Relaxed crystal structures

BaTh(PO4)2 (C2/c), relaxed in r2SCAN+rVV10:
{"group": "C2/c", "cell": {"a": 12.702, "b": 5.432, "c": 9.454, "beta": 101.91}, "sites": [["Ba", "4c", 0.25, 0.25, 0], ["Th", "4e", 0, 0.1783, 0.25], ["P", "8f", 0.0934, 0.2653, 0.6096], ["O", "8f", 0.0263, 0.1922, 0.9132], ["O", "8f", 0.1131, 0.4819, 0.1822], ["O", "8f", 0.1297, 0.2772, 0.4641], ["O", "8f", 0.1547, 0.0586, 0.7052]]}

Th2O(PO4)2 (Cmce), relaxed in r2SCAN+rVV10:
{"group": "Cmce", "cell": {"a": 7.196, "b": 9.252, "c": 12.894}, "sites": [["Th", "8f", 0, 0.2075, 0.0723], ["P", "8f", 0, 0.3895, 0.8593], ["O", "4a", 0, 0, 0], ["O", "16g", 0.1674, 0.3175, 0.9158], ["O", "8f", 0, 0.4481, 0.1235], ["O", "8f", 0, 0.1461, 0.2445]]}

Th(PO4)Cl (Pbcm), relaxed in r2SCAN+rVV10:
{"group": "Pbcm", "cell": {"a": 10.138, "b": 6.788, "c": 7.128}, "sites": [["Th", "4d", 0.2238, 0.096, 0.25], ["P", "4d", 0.1507, 0.5604, 0.25], ["O", "8e", 0.1948, 0.4301, 0.0817], ["O", "4d", 0.2161, 0.7611, 0.25], ["O", "4d", 0.0012, 0.5835, 0.25], ["Cl", "4d", 0.4778, 0.1262, 0.25]]}

Th(PO4)Cl (P21/c), relaxed in r2SCAN+rVV10:
{"group": "P2_1/c", "cell": {"a": 9.669, "b": 6.669, "c": 6.939, "beta": 74.42}, "sites": [["Th", "4e", 0.2531, 0.0966, 0.1722], ["P", "4e", 0.1453, 0.5615, 0.2058], ["O", "4e", 0.2216, 0.4281, 0.0225], ["O", "4e", 0.1645, 0.4341, 0.3817], ["O", "4e", 0.2201, 0.7635, 0.1906], ["O", "4e", -0.0115, 0.5899, 0.2117], ["Cl", "4e", 0.4761, 0.3671, 0.2988]]}

Th(PO4)I (P21/c), relaxed in r2SCAN+rVV10:
{"group": "P2_1/c", "cell": {"a": 12.118, "b": 6.644, "c": 7.01, "beta": 74.8}, "sites": [["Th", "4e", 0.1976, 0.1082, 0.178], ["P", "4e", 0.12, 0.5712, 0.2097], ["O", "4e", 0.1742, 0.4354, 0.0267], ["O", "4e", 0.1316, 0.4379, 0.3835], ["O", "4e", 0.186, 0.7681, 0.1978], ["O", "4e", -0.0044, 0.6108, 0.2164], ["I", "4e", 0.4061, 0.3793, 0.2899]]}

Th(PO2F2)(PO4) (P21/c), relaxed in r2SCAN+rVV10:
{"group": "P2_1/c", "cell": {"a": 13.149, "b": 6.739, "c": 7.057, "beta": 77.33}, "sites": [["Th", "4e", 0.1794, 0.089, 0.1927], ["P", "4e", 0.1121, 0.555, 0.2186], ["P", "4e", 0.3832, 0.4397, 0.2827], ["O", "4e", 0.1672, 0.4322, 0.0378], ["O", "4e", 0.1268, 0.418, 0.3867], ["O", "4e", 0.1647, 0.7542, 0.2285], ["O", "4e", -0.0024, 0.5824, 0.2171], ["O", "4e", 0.3382, 0.2478, 0.2337], ["O", "4e", 0.3258, 0.5479, 0.4568], ["F", "4e", 0.4965, 0.4046, 0.2985], ["F", "4e", 0.4003, 0.5757, 0.1037]]}

Th(PO4)Br (P21/c), relaxed in r2SCAN+rVV10:
{"group": "P2_1/c", "cell": {"a": 9.956, "b": 6.722, "c": 6.956, "beta": 74.17}, "sites": [["Th", "4e", 0.2441, 0.0954, 0.1709], ["P", "4e", 0.1428, 0.5616, 0.2043], ["O", "4e", 0.2145, 0.4273, 0.0215], ["O", "4e", 0.16, 0.4352, 0.3807], ["O", "4e", 0.2163, 0.7619, 0.1881], ["O", "4e", -0.0099, 0.5917, 0.212], ["Br", "4e", 0.4742, 0.3748, 0.2827]]}

ThMnPN (P4/nmm), relaxed in r2SCAN+rVV10:
{"group": "P4/nmm", "origin": 2, "cell": {"a": 4.035, "c": 8.721}, "sites": [["Th", "2c", 0.25, 0.25, 0.1334], ["N", "2a", 0.75, 0.25, 0], ["Mn", "2b", 0.75, 0.25, 0.5], ["P", "2c", 0.25, 0.25, 0.6564]]}

Th(PO2Cl2)(PO4) (P21/c), relaxed in r2SCAN+rVV10:
{"group": "P2_1/c", "cell": {"a": 15.48, "b": 6.769, "c": 7.106, "beta": 77.32}, "sites": [["Th", "4e", 0.1514, 0.09, 0.1932], ["P", "4e", 0.0962, 0.5554, 0.2179], ["P", "4e", 0.3306, 0.4221, 0.291], ["O", "4e", 0.1412, 0.4314, 0.038], ["O", "4e", 0.1089, 0.4195, 0.3851], ["O", "4e", 0.1409, 0.7545, 0.2246], ["O", "4e", -0.0015, 0.5835, 0.2189], ["O", "4e", 0.2876, 0.2389, 0.2358], ["O", "4e", 0.2771, 0.5345, 0.4572], ["Cl", "4e", 0.4486, 0.3526, 0.3446], ["Cl", "4e", 0.3615, 0.6023, 0.0641]]}

Th(PO4)I (Pca21), relaxed in r2SCAN+rVV10:
{"group": "Pca2_1", "cell": {"a": 6.609, "b": 11.905, "c": 7.081}, "sites": [["Th", "4a", 0.1121, 0.1959, 0.2676], ["P", "4a", 0.5736, 0.119, 0.2695], ["O", "4a", 0.4403, 0.1608, 0.1016], ["O", "4a", 0.4342, 0.1413, 0.4404], ["O", "4a", 0.77, 0.1859, 0.2785], ["O", "4a", 0.6173, -0.0059, 0.2553], ["I", "4a", 0.36, 0.4043, 0.4829]]}

Th(PO4)I (Cmcm), relaxed in r2SCAN+rVV10:
{"group": "Cmcm", "cell": {"a": 5.756, "b": 11.717, "c": 7.189}, "sites": [["Th", "4c", 0, 0.0959, 0.25], ["P", "4c", 0, 0.8066, 0.25], ["O", "8f", 0, 0.8896, 0.0798], ["O", "8g", 0.2199, 0.734, 0.25], ["I", "4c", 0, 0.4781, 0.25]]}
